Relaxed structures: Pnma NiSi(001) on I41/amd ZrSiO4(110)

5 cells of NiSi(001) on 3 of ZrSiO4(110), with [1-10] along [001]; the film is strained by +0.5% and −1.8% in the plane and +0.9% along its normal. The learned potential PET-MAD placed the film on the substrate, for up to three pairs of terminations. DFT then relaxed up to 6 Å on each side of the interface, with the rest of the substrate held and the rest of the film rigid, and the same atoms of each slab alone.

The interface (50 Ni, 96 O, 74 Si and 24 Zr atoms), relaxed in r2SCAN+rVV10:
244
Lattice="3.233 5.0422 0 -13.4123 5.0422 0 0 0 46.08" pbc="T T F"
O -6.497 3.938 6.837
O -0.949 3.938 6.837
O -8.813 8.98 6.837
O -1.353 1.093 6.851
O -9.217 6.136 6.851
O -3.668 6.136 6.851
Si -1.158 2.52 7.639
Si -9.021 7.562 7.639
Si -3.473 7.562 7.639
Zr -10.641 5.04 7.882
Zr -5.092 5.04 7.882
Zr 0.456 5.04 7.882
O -2.511 2.237 8.582
O -5.364 2.816 8.596
O 0.185 2.816 8.596
O -10.375 7.279 8.582
O -4.826 7.279 8.582
O -7.679 7.858 8.596
O -9.194 4.628 9.291
O -3.645 4.628 9.291
O 1.903 4.628 9.291
O -12.091 5.46 9.282
O -6.543 5.46 9.282
O -0.994 5.46 9.282
Si -0.001 0.001 10.139
Zr -3.932 2.522 10.111
Zr 1.616 2.522 10.111
Si -7.865 5.043 10.139
Si -2.317 5.043 10.139
Zr -6.248 7.564 10.111
O -0.136 1.362 10.998
O -7.724 3.679 10.994
O -2.176 3.679 10.994
O -8 6.404 10.998
O -2.451 6.404 10.998
O -10.04 8.722 10.994
O -2.912 1.364 11.591
O -4.95 3.677 11.593
O 0.598 3.677 11.593
O -10.776 6.407 11.591
O -5.228 6.407 11.591
O -7.266 8.719 11.593
Zr -6.706 2.521 12.459
Zr -1.158 2.521 12.459
Si -10.638 5.042 12.459
Si -5.09 5.042 12.459
Si 0.459 5.042 12.459
Zr -9.022 7.563 12.459
O -11.942 4.604 13.32
O -6.394 4.604 13.32
O -0.846 4.604 13.32
O -9.334 5.481 13.32
O -3.785 5.481 13.32
O 1.763 5.481 13.32
O -5.236 2.083 13.933
O 0.312 2.083 13.933
O -2.628 2.959 13.933
O -7.552 7.125 13.933
O -10.492 8.002 13.933
O -4.943 8.002 13.933
Zr 0 0 14.794
Si -3.932 2.521 14.794
Si 1.616 2.521 14.794
Zr -7.864 5.042 14.794
Zr -2.316 5.042 14.794
Si -6.247 7.563 14.794
O -9.626 3.889 15.656
O -4.078 3.889 15.656
O 1.471 3.889 15.656
O -11.65 6.195 15.656
O -6.102 6.195 15.656
O -0.553 6.195 15.656
O -1.012 1.153 16.268
O -6.852 3.889 16.268
O -1.304 3.889 16.268
O -8.876 6.195 16.268
O -3.327 6.195 16.268
O -9.168 8.932 16.268
Si -6.706 2.521 17.13
Si -1.158 2.521 17.13
Zr -10.638 5.042 17.13
Zr -5.09 5.042 17.13
Zr 0.459 5.042 17.13
Si -9.022 7.563 17.13
O -2.462 2.083 17.991
O -5.402 2.959 17.991
O 0.147 2.959 17.991
O -10.326 7.125 17.991
O -4.777 7.125 17.991
O -7.717 8.002 17.991
O -9.168 4.604 18.604
O -3.62 4.604 18.604
O 1.929 4.604 18.604
O -12.108 5.481 18.604
O -6.56 5.481 18.604
O -1.011 5.481 18.604
Si 0 0 19.465
Zr -3.932 2.521 19.465
Zr 1.616 2.521 19.465
Si -7.864 5.042 19.465
Si -2.316 5.042 19.465
Zr -6.247 7.563 19.465
O -0.16 1.359 20.327
O -7.696 3.687 20.342
O -2.174 3.675 20.325
O -8.002 6.42 20.302
O -2.46 6.414 20.335
O -10.036 8.705 20.302
O 0.601 3.676 20.93
O -10.803 6.396 20.914
O -7.225 8.716 20.925
O -2.93 1.357 20.959
O -4.924 3.682 20.987
O -5.231 6.425 20.973
Zr -6.692 2.548 21.842
Zr -1.165 2.508 21.801
Si -10.632 5.038 21.788
Si 0.45 5.025 21.814
Si -5.061 5.063 21.84
Zr -9.021 7.558 21.756
O -11.964 4.552 22.594
O -9.305 5.519 22.602
O -0.829 4.57 22.693
O -3.768 5.539 22.7
O 1.722 5.457 22.718
O -6.317 4.614 22.758
O 0.27 2.041 23.215
O -10.487 7.907 23.235
O -2.621 2.98 23.28
O -8.171 3.082 23.295
O -7.547 7.178 23.268
O -5.214 2.036 23.36
Zr -2.299 5.029 24.133
Zr -7.829 5.152 24.14
Si -11.777 7.309 24.061
Si -6.308 7.8 24.106
Zr -10.217 9.977 24.11
Si -3.892 2.504 24.168
O -9.782 4.227 24.774
O -11.778 5.905 24.825
O -4.151 3.935 24.924
O -0.346 6.169 25.006
O 1.571 3.556 25.059
O -6.102 6.539 25.114
Si -9.551 5.05 26.387
Si -2.623 1.164 26.523
Si -3.51 4.29 26.53
Si -5.36 6.968 26.65
Si -11.223 8.376 26.688
Ni -0.451 0.417 27.038
Ni -7.645 4.021 27.032
Ni -9.153 7.282 27.001
Ni -1.621 3.166 27.054
Ni -3.185 6.416 27.052
Ni -11.292 6.234 27.643
Ni -4.019 2.47 27.827
Ni -5.265 5.08 27.829
Ni -6.837 8.352 27.784
Ni 0.586 4.378 27.873
Si -1.457 5.3 28.14
Si -7.384 6.107 28.094
Si -8.954 9.252 28.181
Si 0.043 2.193 28.269
Si -6.141 3.107 28.422
Si -2.386 2.975 29.236
Si -8.488 3.94 29.23
Si -9.839 6.956 29.176
Si 2.165 5.02 29.28
Si -3.834 5.945 29.283
Ni -10.637 4.84 29.845
Ni 1.447 2.833 29.888
Ni -4.576 3.82 29.932
Ni -0.004 5.908 29.881
Ni -6.016 6.826 29.857
Ni -2.263 4.836 30.52
Ni -8.31 5.848 30.479
Ni -9.676 8.847 30.478
Ni -0.87 1.853 30.552
Ni -6.909 2.817 30.571
Si -0.122 3.991 31.118
Si -6.157 4.972 31.13
Si -12.159 5.969 31.121
Si -7.535 7.987 31.109
Si -4.757 1.941 31.157
Si -2.407 1.161 32.057
Si -3.796 4.187 32.057
Si -9.807 5.195 32.057
Si -5.185 7.212 32.057
Si -11.197 8.221 32.057
Ni -0.268 0.276 32.663
Ni -1.657 3.301 32.663
Ni -7.669 4.31 32.663
Ni -3.046 6.327 32.663
Ni -9.058 7.335 32.663
Ni -3.967 2.292 33.335
Ni 0.655 4.309 33.335
Ni -5.356 5.317 33.335
Ni -11.368 6.325 33.335
Ni -6.746 8.342 33.335
Si -0.096 2.169 33.94
Si -6.107 3.177 33.94
Si -1.485 5.194 33.94
Si -7.496 6.203 33.94
Si -8.886 9.228 33.94
Si -2.451 2.96 34.855
Si -8.462 3.968 34.855
Si 2.172 4.977 34.855
Si -3.84 5.985 34.855
Si -9.852 6.994 34.855
Ni 1.427 2.839 35.464
Ni -4.585 3.847 35.464
Ni -10.596 4.856 35.464
Ni 0.037 5.864 35.464
Ni -5.974 6.873 35.464
Ni -0.901 1.823 36.116
Ni -6.913 2.832 36.116
Ni -2.29 4.849 36.116
Ni -8.302 5.857 36.116
Ni -9.691 8.882 36.116
Si -4.783 1.944 36.686
Si -0.161 3.961 36.686
Si -6.172 4.969 36.686
Si -12.184 5.978 36.686
Si -7.561 7.994 36.686
Si -2.41 1.159 37.704
Si -3.8 4.184 37.704
Si -9.811 5.193 37.704
Si -5.189 7.21 37.704
Si -11.201 8.218 37.704
Ni -0.306 0.26 38.191
Ni -1.695 3.285 38.191
Ni -7.707 4.293 38.191
Ni -3.084 6.31 38.191
Ni -9.096 7.319 38.191
Ni -4.047 2.26 38.845
Ni 0.575 4.277 38.845
Ni -5.436 5.285 38.845
Ni -11.448 6.293 38.845
Ni -6.826 8.31 38.845
Si -0.081 2.169 39.29
Si -6.092 3.178 39.29
Si -1.47 5.195 39.29
Si -7.481 6.203 39.29
Si -8.871 9.228 39.29

The strained slab of Pnma NiSi(001) alone (50 Ni and 50 Si atoms), relaxed in r2SCAN+rVV10:
100
Lattice="3.233 5.0422 0 -13.4123 5.0422 0 0 0 25.92" pbc="T T F"
Si -3.301 4.448 6.505
Si -9.304 5.295 6.499
Si -5.356 7.117 6.8
Si -11.321 8.011 6.872
Si -2.397 1.176 7.109
Ni -9.129 7.419 7.144
Ni -1.565 3.228 7.244
Ni -7.573 4.065 7.171
Ni 2.909 5.077 7.223
Ni -3.169 6.568 7.151
Ni -4.008 2.624 7.692
Ni -5.176 5.099 7.714
Ni -11.159 5.961 7.672
Ni -6.818 8.542 7.721
Ni 0.614 4.224 7.926
Si -1.432 5.37 8.138
Si -7.349 6.199 8.091
Si 0.106 1.993 8.246
Si -6.059 3.197 8.517
Si -8.905 9.171 8.47
Si -2.414 2.99 9.306
Si -8.454 3.952 9.286
Si -3.801 5.97 9.295
Si -9.814 6.896 9.264
Si 2.185 4.928 9.405
Ni -5.961 6.839 9.849
Ni 1.476 2.77 9.909
Ni 0.064 5.885 9.864
Ni -4.5 3.863 9.962
Ni -10.541 4.807 9.955
Ni -0.849 1.833 10.567
Ni -6.856 2.833 10.61
Ni -2.21 4.862 10.563
Ni -8.242 5.836 10.556
Ni -9.604 8.803 10.608
Si -4.697 1.942 11.187
Si -0.075 3.966 11.157
Si -6.104 4.985 11.181
Si -12.117 5.95 11.185
Si -7.456 7.948 11.193
Si -2.349 1.148 12.109
Si -3.739 4.173 12.109
Si -9.75 5.182 12.109
Si -5.128 7.199 12.109
Si -11.139 8.207 12.109
Ni -0.211 0.262 12.715
Ni -1.6 3.288 12.715
Ni -7.611 4.296 12.715
Ni -2.989 6.313 12.715
Ni -9.001 7.322 12.715
Ni -3.91 2.278 13.387
Ni 0.712 4.295 13.387
Ni -5.299 5.304 13.387
Ni -11.311 6.312 13.387
Ni -6.688 8.329 13.387
Si -0.038 2.155 13.992
Si -6.05 3.164 13.992
Si -1.428 5.181 13.992
Si -7.439 6.189 13.992
Si -8.829 9.214 13.992
Si -2.394 2.946 14.907
Si -8.405 3.955 14.907
Si 2.229 4.963 14.907
Si -3.783 5.972 14.907
Si -9.794 6.98 14.907
Ni 1.484 2.825 15.516
Ni -4.528 3.834 15.516
Ni -10.539 4.842 15.516
Ni 0.094 5.851 15.516
Ni -5.917 6.859 15.516
Ni -0.844 1.81 16.168
Ni -6.855 2.818 16.168
Ni -2.233 4.835 16.168
Ni -8.245 5.843 16.168
Ni -9.634 8.869 16.168
Si -4.726 1.93 16.738
Si -0.103 3.947 16.738
Si -6.115 4.956 16.738
Si -12.127 5.964 16.738
Si -7.504 7.981 16.738
Si -2.353 1.145 17.756
Si -3.743 4.171 17.756
Si -9.754 5.179 17.756
Si -5.132 7.196 17.756
Si -11.143 8.204 17.756
Ni -0.249 0.246 18.243
Ni -1.638 3.271 18.243
Ni -7.649 4.28 18.243
Ni -3.027 6.297 18.243
Ni -9.039 7.305 18.243
Ni -3.99 2.246 18.897
Ni 0.632 4.263 18.897
Ni -5.379 5.271 18.897
Ni -11.391 6.28 18.897
Ni -6.769 8.297 18.897
Si -0.023 2.156 19.341
Si -6.035 3.164 19.341
Si -1.413 5.181 19.341
Si -7.424 6.189 19.341
Si -8.813 9.215 19.341
